Relaxed structures from a DFT study of Si substituting for Al at the coincidence interface of NiAl(110) with O-terminated α-quartz SiO2(0001)

They can include metastable forms and reference structures, such as a clean host or a free molecule. Learned potentials proposed many of the starting structures, and made any amorphous part.

A slab (Al91Ni92O96Si41, net moment 1.9 μB), relaxed in r2SCAN with the first 54 atoms held:
320
Lattice="8.5906 0 0 0 20.2483 0 0 0 36.5" pbc="T T F"
Si 1.721 12.199 15.049
O 2.204 10.683 15.067
Si 1.805 7.101 15.336
Si 5.924 9.851 15.316
Si 1.688 17.089 15.341
Si 6.051 14.707 15.378
Si 6.151 19.43 15.353
Si 1.35 2.234 15.541
Si 5.831 4.633 15.468
O 5.475 0.411 16.125
O 1.165 8.38 16.137
O 6.087 8.532 16.229
O 5.422 11.062 16.289
O 6.557 13.489 16.318
O 2.344 15.921 16.283
O 1.01 3.581 16.354
O 2.326 6.003 16.386
O 5.229 15.69 16.383
O 0.728 17.831 16.438
O 6.41 18.176 16.367
O 6.87 3.853 16.504
Al 2.36 9.73 16.47
O 1.416 0.973 16.603
O 4.889 5.296 16.65
O 1.46 12.817 16.575
Al 8.49 4.444 17.481
Al 3.287 5 17.531
Al 5.874 12.322 17.498
Al 5.809 16.915 17.548
Al 3.006 16.685 17.829
Al 0.069 16.781 17.811
Al 0.117 0.612 17.944
Al 2.833 0.674 17.907
Al 5.644 0.659 17.853
Al 0.334 8.46 17.875
Al 0.188 12.48 17.932
Al 2.891 12.56 17.924
Ni 1.487 14.754 17.912
Al 5.774 8.43 17.958
Ni 4.417 14.513 18.017
Ni 7.367 14.653 18.017
Al 5.869 4.613 18.116
Ni 4.17 10.477 18.078
Ni 1.561 18.764 18.133
Ni 7.201 18.951 18.122
Ni 7.101 2.482 18.219
Ni 1.925 3.15 18.195
Ni 1.363 6.28 18.234
Ni 4.206 18.799 18.171
Ni 4.3 2.659 18.31
Ni 7.466 6.517 18.319
Ni 7.521 10.481 18.267
Ni 2.962 8.428 18.371
Ni 1.549 10.507 18.466
O 3.619 18.617 6.503
O 4.516 12.816 6.595
O 8.094 16.005 6.605
O 0.288 10.152 6.719
O 0.009 0.393 6.843
O 4.613 2.854 6.845
O 8.557 5.292 6.85
O 4.349 7.268 6.871
O 5.252 11.876 7.68
O 0.922 4.362 7.765
O 5.014 16.924 7.787
O 0.911 19.724 7.817
O 5.273 1.83 7.907
O 0.964 9.305 7.914
Si 7.527 16.323 8.05
Si 3.849 18.122 8.016
O 5.218 6.63 8.071
Si 4.05 12.869 8.144
Si 8.334 10.338 8.231
O 6.293 17.476 8.169
Si 8.287 0.369 8.43
Si 4.067 2.82 8.366
Si 8.296 5.201 8.44
Si 3.972 7.626 8.403
O 2.628 12.287 8.579
O 6.916 9.771 8.678
O 6.961 14.954 8.742
O 2.581 17.402 8.699
O 2.621 2.279 8.757
O 7.056 4.423 9.072
O 2.669 7.039 9.105
O 4.365 9.04 9.066
O 0.115 11.643 9.105
O 4.423 14.1 9.108
O 8.554 17.043 9.089
O 4.404 19.228 9.07
O 7.016 19.92 9.058
O 0.129 1.6 9.385
O 4.447 3.979 9.425
O 0.093 6.423 9.422
Si 5.734 9.573 9.749
Si 1.529 12.128 9.747
Si 5.807 14.618 9.796
Si 1.383 17.335 9.763
Si 5.695 19.638 9.929
Si 1.565 2.074 9.953
Si 5.845 4.386 10.13
Si 1.427 6.998 10.13
O 5.403 10.953 10.513
O 1.347 13.518 10.524
O 1.288 18.725 10.61
O 5.352 0.792 10.682
O 1.102 8.477 10.688
O 5.47 15.913 10.69
O 1.328 3.461 10.762
O 5.668 5.838 10.816
O 6.234 8.461 10.814
O 2.006 10.987 10.791
O 6.307 13.432 10.78
O 1.713 16.15 10.816
O 2.147 0.959 10.963
O 5.999 18.515 11.058
O 6.157 3.275 11.268
O 1.823 5.999 11.357
Si 1.655 9.666 11.636
Si 5.829 12.111 11.555
Si 1.589 14.736 11.551
Si 6.063 7.13 11.69
Si 5.788 17.074 11.747
Si 1.777 19.813 11.689
Si 5.725 1.824 11.849
Si 1.516 4.524 11.953
O 3.014 9.156 12.33
O 2.978 14.537 12.372
O 7.461 6.892 12.469
O 7.064 11.631 12.46
O 4.531 12.421 12.476
O 0.285 14.746 12.535
O 3.07 19.315 12.512
O 7.151 16.767 12.577
O 4.382 2.006 12.743
O 0.517 10.003 12.728
O 4.487 17.105 12.73
O 0.581 20.116 12.73
O 6.929 1.28 12.766
O 0.125 4.592 12.815
O 4.872 7.339 12.763
O 2.749 4.113 12.926
Si 3.886 13.626 13.338
Si 3.948 8.472 13.431
Si 8.174 15.881 13.443
Si 8.122 11.023 13.493
Si 3.876 18.368 13.533
Si 8.121 0.66 13.641
Si 8.047 5.869 13.561
Si 3.683 3.058 13.72
O 0.822 16.733 14.042
O 4.851 9.607 14.132
O 5.102 14.36 14.114
O 5.176 19.108 14.118
O 0.359 12.251 14.18
O 0.23 1.899 14.435
O 0.664 6.548 14.374
O 4.874 3.826 14.5
O 2.901 13.115 14.5
O 6.825 5.527 14.576
O 3.068 7.731 14.569
O 7.354 10.218 14.66
O 7.587 19.859 14.744
O 2.796 2.309 14.84
O 7.402 15.331 14.755
O 2.925 17.975 14.787
Ni 7.177 16.69 19.719
Ni 4.481 12.614 19.77
Ni 7.214 12.615 19.828
Ni 1.526 16.65 19.848
Ni 4.455 16.679 19.778
Ni 7.221 0.533 19.927
Al 0.119 14.621 19.904
Al 2.966 14.636 19.873
Al 5.852 14.645 19.902
Ni 1.517 0.436 19.989
Ni 4.36 0.492 19.994
Al 0.157 2.54 19.962
Ni 7.337 4.528 20.026
Ni 4.299 4.556 20.017
Al 5.811 6.527 20.039
Al 2.988 6.612 20.007
Ni 7.272 8.546 19.996
Al 5.837 10.588 19.979
Ni 1.552 12.593 20.018
Al 0.062 18.698 19.987
Al 5.802 18.742 19.992
Al 5.795 2.544 20.13
Ni 1.556 4.577 20.139
Ni 4.52 8.579 20.125
Al 2.92 18.689 20.058
Al 2.913 2.479 20.177
Al 0.155 6.568 20.217
Ni 1.475 8.592 20.243
Al 0.075 10.595 20.236
Al 3.061 10.556 20.167
Ni 1.546 14.634 21.888
Ni 7.243 14.644 21.926
Ni 4.42 14.655 21.899
Al 0.068 16.655 21.898
Al 2.981 16.655 21.903
Al 5.836 16.672 21.912
Al 0.078 0.473 22.003
Al 5.824 0.474 22.021
Ni 7.281 2.497 22.031
Al 0.08 12.639 22.013
Al 3.019 12.632 21.991
Al 5.823 12.636 21.956
Ni 1.489 18.681 22.014
Ni 4.406 18.68 21.999
Ni 7.246 18.695 22.014
Al 2.946 0.46 22.051
Ni 1.483 2.496 22.088
Ni 4.389 2.498 22.095
Al 0.102 4.526 22.116
Al 2.963 4.53 22.122
Al 5.828 4.52 22.07
Ni 4.407 6.539 22.052
Ni 7.229 6.522 22.095
Ni 1.584 6.558 22.138
Al 2.996 8.569 22.127
Al 5.865 8.561 22.103
Ni 1.566 10.607 22.129
Ni 4.46 10.596 22.103
Ni 7.203 10.622 22.11
Al 0.072 8.57 22.153
Al 2.972 14.646 23.943
Ni 1.539 16.665 23.9
Ni 1.508 0.492 24.049
Ni 7.25 0.471 24.047
Ni 1.562 12.608 24.023
Ni 7.225 12.627 24.048
Al 0.11 14.64 23.953
Al 5.826 14.656 23.966
Ni 4.406 16.683 23.976
Ni 7.24 16.667 24
Al 0.097 18.695 24.022
Al 2.949 18.699 24.009
Al 5.823 18.691 24.032
Ni 4.407 0.472 24.053
Al 0.085 2.513 24.103
Al 2.952 2.501 24.096
Al 5.84 2.489 24.1
Ni 1.527 4.542 24.148
Ni 4.416 4.499 24.128
Al 0.092 6.549 24.131
Al 2.997 6.542 24.138
Al 5.817 6.54 24.14
Ni 4.421 8.568 24.12
Al 0.093 10.601 24.096
Al 2.986 10.597 24.091
Al 5.832 10.607 24.127
Ni 4.422 12.621 24.083
Ni 7.246 4.53 24.157
Ni 1.524 8.573 24.155
Ni 7.258 8.572 24.151
Al 0.186 16.656 25.927
Al 0.11 12.621 26.009
Ni 1.558 14.608 25.977
Ni 4.354 14.68 25.954
Ni 7.303 14.666 25.96
Al 2.916 16.675 25.96
Ni 4.337 18.692 26.011
Ni 7.298 18.656 26.023
Al 5.834 0.411 26.103
Al 0.102 0.482 26.057
Al 2.951 0.482 26.051
Ni 1.529 2.508 26.105
Ni 4.401 2.481 26.116
Ni 7.254 2.499 26.116
Al 2.973 4.517 26.144
Ni 1.573 6.56 26.113
Ni 7.224 6.558 26.145
Al 2.983 8.577 26.105
Al 5.806 8.592 26.143
Ni 1.534 10.586 26.097
Ni 4.382 10.615 26.098
Ni 7.26 10.61 26.1
Al 3.007 12.619 26.095
Al 5.792 16.66 26.091
Ni 1.534 18.718 26.059
Al 5.814 4.528 26.184
Al 0.103 4.555 26.179
Ni 4.39 6.559 26.2
Al 0.096 8.542 26.202
Al 5.79 12.71 26.193
Ni 1.553 12.576 27.945
Ni 7.351 12.621 27.947
Ni 4.193 16.607 27.945
Ni 7.469 16.639 27.855
Ni 1.554 0.468 27.985
Ni 4.356 0.481 28.021
Ni 7.294 0.506 28.021
Si 2.923 10.653 28.045
Ni 5.866 14.756 27.955
Ni 1.499 16.683 28.032
Ni 5.803 18.538 27.964
Ni 1.561 4.492 28.065
Ni 0.133 6.51 28.088
Ni 1.619 8.699 28.089
Ni 4.329 8.748 28.072
Ni 7.204 8.684 28.098
Al 5.821 10.693 28.14
Al 0.116 14.571 28.064
Al 2.995 14.594 28.068
Al 0.062 18.767 28.101
Al 0.116 2.488 28.22
Al 2.965 2.495 28.232
Al 5.821 2.473 28.163
Ni 7.261 4.517 28.151
Ni 4.354 4.591 28.166
Al 5.872 6.681 28.227
Al 0.096 10.659 28.206
Al 3.023 18.692 28.163
Al 2.862 6.598 28.262
Al 5.873 16.726 29.571
Al 5.848 19.992 29.698
Al 0.107 8.033 29.764
Al 0.006 16.667 29.949
Al 5.826 4.572 29.985

A slab (Al91Ni92O96Si41, net moment 1.9 μB), relaxed in r2SCAN with the first 54 atoms held:
320
Lattice="8.5906 0 0 0 20.2483 0 0 0 36.5" pbc="T T F"
Si 1.721 12.199 15.049
O 2.204 10.683 15.067
Si 1.805 7.101 15.336
Si 5.924 9.851 15.316
Si 1.688 17.089 15.341
Si 6.051 14.707 15.378
Si 6.151 19.43 15.353
Si 1.35 2.234 15.541
Si 5.831 4.633 15.468
O 5.475 0.411 16.125
O 1.165 8.38 16.137
O 6.087 8.532 16.229
O 5.422 11.062 16.289
O 6.557 13.489 16.318
O 2.344 15.921 16.283
O 1.01 3.581 16.354
O 2.326 6.003 16.386
O 5.229 15.69 16.383
O 0.728 17.831 16.438
O 6.41 18.176 16.367
O 6.87 3.853 16.504
Al 2.36 9.73 16.47
O 1.416 0.973 16.603
O 4.889 5.296 16.65
O 1.46 12.817 16.575
Al 8.49 4.444 17.481
Al 3.287 5 17.531
Al 5.874 12.322 17.498
Al 5.809 16.915 17.548
Al 3.006 16.685 17.829
Al 0.069 16.781 17.811
Al 0.117 0.612 17.944
Al 2.833 0.674 17.907
Al 5.644 0.659 17.853
Al 0.334 8.46 17.875
Al 0.188 12.48 17.932
Al 2.891 12.56 17.924
Ni 1.487 14.754 17.912
Al 5.774 8.43 17.958
Ni 4.417 14.513 18.017
Ni 7.367 14.653 18.017
Al 5.869 4.613 18.116
Ni 4.17 10.477 18.078
Ni 1.561 18.764 18.133
Ni 7.201 18.951 18.122
Ni 7.101 2.482 18.219
Ni 1.925 3.15 18.195
Ni 1.363 6.28 18.234
Ni 4.206 18.799 18.171
Ni 4.3 2.659 18.31
Ni 7.466 6.517 18.319
Ni 7.521 10.481 18.267
Ni 2.962 8.428 18.371
Ni 1.549 10.507 18.466
O 3.619 18.617 6.503
O 4.513 12.818 6.593
O 8.093 16.005 6.605
O 0.292 10.147 6.722
O 0.008 0.393 6.843
O 4.613 2.854 6.846
O 8.556 5.291 6.85
O 4.35 7.269 6.87
O 5.251 11.876 7.675
O 0.922 4.362 7.766
O 5.014 16.924 7.787
O 0.912 19.724 7.815
O 5.273 1.83 7.907
O 0.966 9.303 7.921
Si 7.527 16.323 8.05
Si 3.85 18.122 8.016
O 5.217 6.63 8.071
Si 4.05 12.869 8.143
Si 8.336 10.336 8.233
O 6.293 17.476 8.171
Si 8.288 0.368 8.429
Si 4.067 2.819 8.366
Si 8.296 5.2 8.44
Si 3.971 7.628 8.402
O 2.629 12.287 8.579
O 6.917 9.77 8.678
O 6.963 14.954 8.743
O 2.581 17.402 8.699
O 2.621 2.279 8.757
O 7.057 4.422 9.072
O 2.668 7.042 9.104
O 4.365 9.042 9.065
O 0.115 11.643 9.105
O 4.424 14.099 9.107
O 8.554 17.045 9.089
O 4.404 19.228 9.07
O 7.016 19.919 9.058
O 0.129 1.6 9.385
O 4.447 3.979 9.425
O 0.092 6.423 9.422
Si 5.734 9.574 9.749
Si 1.529 12.128 9.747
Si 5.808 14.618 9.795
Si 1.383 17.335 9.763
Si 5.695 19.638 9.929
Si 1.565 2.074 9.953
Si 5.846 4.386 10.131
Si 1.427 6.998 10.13
O 5.404 10.954 10.512
O 1.348 13.518 10.525
O 1.288 18.725 10.61
O 5.352 0.792 10.682
O 1.101 8.476 10.689
O 5.47 15.913 10.69
O 1.327 3.46 10.762
O 5.669 5.838 10.816
O 6.233 8.461 10.814
O 2.006 10.986 10.79
O 6.308 13.432 10.78
O 1.712 16.149 10.815
O 2.147 0.959 10.963
O 5.999 18.515 11.058
O 6.157 3.275 11.268
O 1.823 5.998 11.355
Si 1.654 9.666 11.636
Si 5.829 12.111 11.556
Si 1.589 14.736 11.551
Si 6.063 7.13 11.69
Si 5.788 17.074 11.746
Si 1.778 19.813 11.689
Si 5.725 1.824 11.849
Si 1.516 4.524 11.953
O 3.014 9.156 12.329
O 2.978 14.537 12.372
O 7.461 6.893 12.469
O 7.064 11.631 12.46
O 4.531 12.422 12.476
O 0.285 14.746 12.535
O 3.07 19.315 12.512
O 7.151 16.767 12.577
O 4.382 2.006 12.743
O 0.518 10.003 12.729
O 4.487 17.105 12.73
O 0.581 20.116 12.73
O 6.929 1.279 12.767
O 0.125 4.592 12.814
O 4.872 7.338 12.764
O 2.749 4.112 12.925
Si 3.886 13.626 13.338
Si 3.948 8.472 13.431
Si 8.174 15.881 13.443
Si 8.122 11.023 13.493
Si 3.876 18.368 13.533
Si 8.122 0.66 13.641
Si 8.047 5.869 13.561
Si 3.683 3.058 13.719
O 0.822 16.733 14.042
O 4.851 9.607 14.132
O 5.102 14.361 14.114
O 5.176 19.108 14.118
O 0.358 12.251 14.18
O 0.23 1.899 14.435
O 0.664 6.548 14.374
O 4.873 3.827 14.5
O 2.901 13.115 14.499
O 6.825 5.526 14.576
O 3.068 7.731 14.57
O 7.354 10.218 14.66
O 7.588 19.859 14.744
O 2.796 2.309 14.84
O 7.402 15.331 14.755
O 2.925 17.975 14.787
Ni 7.176 16.689 19.718
Ni 4.48 12.614 19.77
Ni 7.212 12.614 19.827
Ni 1.525 16.651 19.848
Ni 4.454 16.679 19.778
Ni 7.221 0.532 19.926
Al 0.119 14.62 19.903
Al 2.965 14.636 19.872
Al 5.851 14.644 19.901
Ni 1.516 0.436 19.987
Ni 4.36 0.492 19.993
Al 0.157 2.54 19.96
Ni 7.338 4.529 20.026
Ni 4.301 4.555 20.018
Al 5.813 6.528 20.04
Al 2.989 6.611 20.007
Ni 7.273 8.547 19.996
Al 5.836 10.587 19.98
Ni 1.553 12.592 20.021
Al 0.061 18.697 19.987
Al 5.801 18.742 19.992
Al 5.796 2.545 20.129
Ni 1.555 4.577 20.139
Ni 4.518 8.578 20.127
Al 2.92 18.689 20.059
Al 2.914 2.479 20.177
Al 0.155 6.569 20.218
Ni 1.478 8.592 20.244
Al 0.077 10.595 20.238
Al 3.061 10.556 20.168
Ni 1.545 14.633 21.887
Ni 7.24 14.64 21.923
Ni 4.417 14.656 21.897
Al 0.064 16.652 21.897
Al 2.978 16.654 21.903
Al 5.835 16.671 21.911
Al 0.074 0.471 22.002
Al 2.946 0.459 22.047
Al 5.825 0.474 22.02
Ni 7.282 2.497 22.03
Al 0.079 12.637 22.013
Al 3.019 12.632 21.996
Al 5.82 12.634 21.955
Ni 1.484 18.677 22.015
Ni 4.407 18.679 22.001
Ni 7.243 18.692 22.016
Ni 1.478 2.494 22.083
Ni 4.394 2.499 22.091
Al 0.102 4.527 22.116
Al 2.962 4.53 22.121
Al 5.833 4.521 22.072
Ni 4.41 6.537 22.053
Ni 7.232 6.525 22.097
Ni 1.586 6.558 22.136
Al 2.999 8.569 22.129
Al 5.865 8.56 22.103
Ni 1.572 10.607 22.135
Ni 4.456 10.596 22.11
Ni 7.201 10.62 22.108
Al 0.076 8.571 22.154
Al 0.103 14.638 23.948
Al 2.97 14.643 23.947
Ni 1.532 16.654 23.898
Ni 1.5 0.491 24.038
Ni 4.414 0.472 24.047
Ni 1.563 12.607 24.026
Ni 7.217 12.627 24.04
Al 5.818 14.655 23.962
Ni 4.405 16.681 23.972
Ni 7.234 16.667 24
Al 0.092 18.694 24.027
Al 2.944 18.694 24.002
Al 5.824 18.692 24.04
Ni 7.246 0.472 24.055
Al 0.086 2.514 24.105
Al 2.951 2.501 24.081
Al 5.839 2.49 24.103
Ni 4.421 4.504 24.122
Al 0.099 6.55 24.131
Al 2.998 6.547 24.139
Al 5.822 6.54 24.142
Ni 4.421 8.569 24.124
Ni 7.259 8.572 24.147
Al 0.095 10.601 24.094
Al 2.989 10.598 24.107
Al 5.836 10.605 24.128
Ni 4.419 12.619 24.095
Ni 1.52 4.545 24.15
Ni 7.257 4.532 24.166
Ni 1.54 8.579 24.155
Ni 7.281 14.672 25.948
Al 0.177 16.661 25.926
Al 2.948 0.467 26.01
Al 0.092 12.628 25.992
Ni 1.542 14.618 25.971
Ni 4.354 14.683 25.957
Al 2.91 16.672 25.957
Ni 4.322 18.689 26.001
Ni 7.304 18.668 26.042
Al 5.819 0.408 26.125
Al 0.109 0.486 26.058
Ni 1.553 2.505 26.112
Ni 4.371 2.477 26.124
Ni 7.254 2.492 26.112
Al 2.978 4.526 26.112
Ni 7.245 6.545 26.147
Ni 1.57 6.56 26.118
Al 2.99 8.583 26.134
Al 5.82 8.576 26.142
Ni 1.525 10.594 26.1
Ni 4.41 10.607 26.095
Ni 7.266 10.606 26.103
Al 2.996 12.617 26.116
Al 5.785 16.671 26.095
Ni 1.535 18.72 26.064
Al 0.117 4.544 26.21
Al 5.813 4.517 26.179
Ni 4.394 6.547 26.201
Al 0.104 8.544 26.176
Al 5.781 12.704 26.208
Ni 1.476 12.64 27.927
Ni 7.353 12.609 27.944
Ni 4.18 16.595 27.944
Ni 7.462 16.696 27.857
Ni 1.603 0.526 27.985
Ni 7.314 0.506 28.022
Ni 4.266 0.554 28.035
Ni 5.879 14.771 27.954
Ni 1.492 16.695 28.031
Ni 5.766 18.571 27.966
Si 2.959 2.484 28.101
Ni 1.655 4.397 28.083
Ni 0.153 6.414 28.105
Ni 1.564 8.618 28.084
Ni 7.258 8.625 28.088
Ni 4.381 8.652 28.071
Al 0.063 14.605 28.056
Al 2.975 14.582 28.075
Al 0.097 18.796 28.108
Al 0.103 2.487 28.209
Al 5.823 2.453 28.16
Ni 4.324 4.486 28.163
Ni 7.22 4.484 28.154
Al 5.884 6.637 28.221
Al 0.115 10.644 28.216
Al 5.853 10.63 28.152
Al 2.951 10.666 28.16
Al 3.033 18.692 28.16
Al 2.874 6.564 28.266
Al 5.858 16.746 29.56
Al 5.814 20.052 29.67
Al 0.108 7.941 29.788
Al 8.589 16.697 29.949
Al 5.811 4.561 30.001

A slab (Al91Ni92O96Si41, net moment 2 μB), relaxed in r2SCAN with the first 54 atoms held:
320
Lattice="8.5906 0 0 0 20.2483 0 0 0 36.5" pbc="T T F"
Si 1.721 12.199 15.049
O 2.204 10.683 15.067
Si 1.805 7.101 15.336
Si 5.924 9.851 15.316
Si 1.688 17.089 15.341
Si 6.051 14.707 15.378
Si 6.151 19.43 15.353
Si 1.35 2.234 15.541
Si 5.831 4.633 15.468
O 5.475 0.411 16.125
O 1.165 8.38 16.137
O 6.087 8.532 16.229
O 5.422 11.062 16.289
O 6.557 13.489 16.318
O 2.344 15.921 16.283
O 1.01 3.581 16.354
O 2.326 6.003 16.386
O 5.229 15.69 16.383
O 0.728 17.831 16.438
O 6.41 18.176 16.367
O 6.87 3.853 16.504
Al 2.36 9.73 16.47
O 1.416 0.973 16.603
O 4.889 5.296 16.65
O 1.46 12.817 16.575
Al 8.49 4.444 17.481
Al 3.287 5 17.531
Al 5.874 12.322 17.498
Al 5.809 16.915 17.548
Al 3.006 16.685 17.829
Al 0.069 16.781 17.811
Al 0.117 0.612 17.944
Al 2.833 0.674 17.907
Al 5.644 0.659 17.853
Al 0.334 8.46 17.875
Al 0.188 12.48 17.932
Al 2.891 12.56 17.924
Ni 1.487 14.754 17.912
Al 5.774 8.43 17.958
Ni 4.417 14.513 18.017
Ni 7.367 14.653 18.017
Al 5.869 4.613 18.116
Ni 4.17 10.477 18.078
Ni 1.561 18.764 18.133
Ni 7.201 18.951 18.122
Ni 7.101 2.482 18.219
Ni 1.925 3.15 18.195
Ni 1.363 6.28 18.234
Ni 4.206 18.799 18.171
Ni 4.3 2.659 18.31
Ni 7.466 6.517 18.319
Ni 7.521 10.481 18.267
Ni 2.962 8.428 18.371
Ni 1.549 10.507 18.466
O 3.62 18.617 6.502
O 4.513 12.819 6.594
O 8.093 16.006 6.605
O 0.288 10.151 6.72
O 0.007 0.393 6.843
O 4.614 2.854 6.846
O 8.555 5.291 6.849
O 4.352 7.268 6.871
O 5.252 11.877 7.676
O 0.921 4.362 7.764
O 5.014 16.924 7.788
O 0.911 19.724 7.815
O 5.273 1.83 7.908
O 0.964 9.305 7.915
Si 7.527 16.323 8.05
Si 3.85 18.122 8.015
O 5.218 6.629 8.072
Si 4.05 12.869 8.143
Si 8.335 10.338 8.232
O 6.293 17.475 8.172
Si 8.287 0.368 8.429
Si 4.067 2.819 8.366
Si 8.296 5.2 8.44
Si 3.971 7.627 8.402
O 2.629 12.286 8.58
O 6.917 9.771 8.679
O 6.963 14.954 8.743
O 2.581 17.402 8.698
O 2.621 2.279 8.757
O 7.056 4.422 9.072
O 2.667 7.042 9.102
O 4.365 9.041 9.066
O 0.115 11.644 9.105
O 4.424 14.099 9.108
O 8.554 17.044 9.09
O 4.404 19.229 9.069
O 7.016 19.919 9.059
O 0.129 1.6 9.384
O 4.447 3.979 9.425
O 0.092 6.423 9.421
Si 5.734 9.574 9.749
Si 1.529 12.128 9.748
Si 5.808 14.618 9.796
Si 1.383 17.335 9.763
Si 5.695 19.638 9.929
Si 1.565 2.074 9.952
Si 5.846 4.386 10.131
Si 1.427 6.998 10.129
O 5.402 10.953 10.513
O 1.347 13.518 10.524
O 1.288 18.725 10.61
O 5.352 0.792 10.682
O 1.101 8.477 10.688
O 5.471 15.913 10.691
O 1.328 3.461 10.762
O 5.669 5.838 10.816
O 6.233 8.461 10.814
O 2.006 10.987 10.791
O 6.308 13.432 10.78
O 1.713 16.15 10.815
O 2.147 0.959 10.963
O 5.999 18.515 11.058
O 6.157 3.274 11.268
O 1.824 5.999 11.355
Si 1.654 9.666 11.636
Si 5.829 12.111 11.556
Si 1.589 14.737 11.551
Si 6.063 7.13 11.69
Si 5.788 17.074 11.747
Si 1.778 19.814 11.689
Si 5.725 1.824 11.849
Si 1.516 4.524 11.952
O 3.014 9.156 12.329
O 2.978 14.537 12.372
O 7.461 6.893 12.469
O 7.065 11.63 12.46
O 4.532 12.422 12.476
O 0.285 14.746 12.534
O 3.07 19.315 12.513
O 7.15 16.768 12.577
O 4.381 2.006 12.743
O 0.517 10.002 12.729
O 4.487 17.105 12.73
O 0.581 20.116 12.73
O 6.929 1.279 12.767
O 0.125 4.593 12.814
O 4.872 7.338 12.764
O 2.749 4.113 12.925
Si 3.886 13.626 13.338
Si 3.948 8.472 13.431
Si 8.174 15.881 13.443
Si 8.122 11.023 13.493
Si 3.876 18.369 13.533
Si 8.121 0.66 13.641
Si 8.047 5.869 13.561
Si 3.682 3.058 13.719
O 0.822 16.733 14.042
O 4.851 9.607 14.132
O 5.101 14.361 14.114
O 5.176 19.107 14.118
O 0.359 12.251 14.18
O 0.23 1.899 14.435
O 0.665 6.548 14.374
O 4.873 3.827 14.499
O 2.901 13.115 14.5
O 6.825 5.526 14.576
O 3.068 7.731 14.57
O 7.354 10.218 14.66
O 7.588 19.859 14.744
O 2.796 2.309 14.84
O 7.402 15.331 14.755
O 2.925 17.975 14.787
Ni 7.176 16.69 19.717
Ni 4.48 12.615 19.77
Ni 7.213 12.614 19.828
Ni 1.525 16.65 19.849
Ni 4.454 16.678 19.777
Ni 7.221 0.532 19.928
Al 0.119 14.62 19.903
Al 2.965 14.636 19.871
Al 5.851 14.644 19.9
Ni 1.516 0.435 19.988
Ni 4.361 0.491 19.995
Al 0.157 2.539 19.962
Ni 7.338 4.528 20.024
Ni 4.299 4.555 20.017
Al 5.812 6.527 20.04
Al 2.989 6.611 20.007
Ni 7.272 8.547 19.997
Al 5.836 10.587 19.979
Ni 1.553 12.591 20.017
Al 0.061 18.697 19.989
Al 5.801 18.741 19.994
Al 5.795 2.543 20.13
Ni 1.557 4.576 20.14
Ni 4.519 8.578 20.127
Al 2.92 18.688 20.06
Al 2.914 2.478 20.177
Al 0.156 6.568 20.218
Ni 1.478 8.592 20.244
Al 0.077 10.594 20.237
Al 3.061 10.555 20.167
Ni 1.546 14.632 21.884
Ni 7.241 14.639 21.922
Ni 4.416 14.653 21.894
Al 0.067 16.652 21.899
Al 2.977 16.653 21.905
Al 5.835 16.669 21.909
Al 0.075 0.47 22.004
Al 5.824 0.472 22.022
Ni 7.282 2.495 22.03
Al 0.08 12.635 22.011
Al 3.019 12.63 21.991
Al 5.82 12.632 21.953
Ni 1.487 18.677 22.02
Ni 4.406 18.676 22.005
Ni 7.244 18.691 22.02
Al 2.947 0.456 22.051
Ni 1.483 2.491 22.085
Ni 4.39 2.496 22.094
Al 0.105 4.524 22.116
Al 2.963 4.527 22.124
Al 5.829 4.518 22.07
Ni 4.407 6.534 22.054
Ni 7.232 6.52 22.097
Ni 1.588 6.557 22.137
Al 2.998 8.566 22.13
Al 5.864 8.557 22.104
Ni 1.572 10.606 22.132
Ni 4.456 10.593 22.107
Ni 7.202 10.617 22.106
Al 0.077 8.569 22.155
Al 0.106 14.639 23.946
Al 2.969 14.643 23.942
Ni 1.536 16.664 23.91
Ni 1.506 0.487 24.043
Ni 1.563 12.607 24.02
Ni 7.22 12.622 24.035
Al 5.82 14.652 23.959
Ni 4.405 16.676 23.969
Ni 7.235 16.66 23.993
Al 0.09 18.692 24.029
Al 2.952 18.697 24.015
Al 5.821 18.686 24.042
Ni 4.411 0.471 24.055
Ni 7.245 0.467 24.054
Al 0.087 2.51 24.101
Al 2.95 2.5 24.092
Al 5.841 2.491 24.098
Ni 4.414 4.502 24.129
Al 0.102 6.548 24.128
Al 2.995 6.543 24.146
Al 5.82 6.538 24.138
Ni 4.419 8.564 24.127
Ni 7.261 8.57 24.148
Al 0.096 10.599 24.093
Al 2.987 10.595 24.102
Al 5.836 10.603 24.124
Ni 4.418 12.617 24.086
Ni 1.528 4.541 24.155
Ni 7.253 4.53 24.155
Ni 1.538 8.575 24.16
Ni 4.352 14.682 25.946
Ni 7.286 14.67 25.946
Al 0.172 16.659 25.929
Al 0.103 0.48 26.05
Al 2.948 0.478 26.037
Al 0.096 12.627 25.987
Ni 1.547 14.62 25.969
Al 2.917 16.674 25.963
Ni 4.344 18.695 26.032
Ni 7.285 18.665 26.043
Al 5.83 0.419 26.112
Ni 1.532 2.504 26.107
Ni 4.395 2.483 26.105
Ni 7.259 2.498 26.11
Al 2.974 4.518 26.147
Ni 1.566 6.561 26.129
Ni 7.242 6.554 26.132
Al 2.99 8.585 26.136
Al 5.819 8.584 26.138
Ni 1.528 10.594 26.098
Ni 4.407 10.61 26.087
Ni 7.265 10.611 26.101
Al 2.997 12.618 26.107
Al 5.787 16.661 26.092
Ni 1.534 18.713 26.057
Al 0.105 4.548 26.185
Al 5.819 4.521 26.178
Ni 4.399 6.554 26.2
Al 0.102 8.549 26.182
Al 5.781 12.702 26.195
Ni 1.482 12.643 27.921
Ni 7.35 12.614 27.935
Ni 5.867 14.739 27.94
Ni 7.46 16.683 27.865
Ni 1.558 0.469 27.973
Ni 4.333 0.474 28.039
Ni 7.3 0.492 28.042
Al 0.07 14.597 28.049
Ni 4.187 16.602 27.952
Ni 1.492 16.676 28.033
Ni 5.79 18.547 28.033
Ni 1.569 4.487 28.069
Ni 0.114 6.472 28.104
Ni 1.571 8.633 28.087
Ni 4.387 8.667 28.071
Ni 7.242 8.656 28.088
Al 2.991 14.578 28.07
Al 0.086 18.769 28.104
Al 0.117 2.481 28.222
Al 2.966 2.496 28.234
Al 5.818 2.458 28.159
Ni 7.25 4.484 28.151
Ni 4.367 4.573 28.164
Al 5.905 6.651 28.223
Al 0.117 10.657 28.215
Al 2.955 10.678 28.16
Al 5.845 10.653 28.15
Al 3.008 18.682 28.168
Al 2.882 6.585 28.27
Al 5.865 16.619 29.567
Si 5.826 20.098 29.583
Al 0.101 7.996 29.79
Al 5.827 4.547 29.995
Al 0.008 16.654 29.958
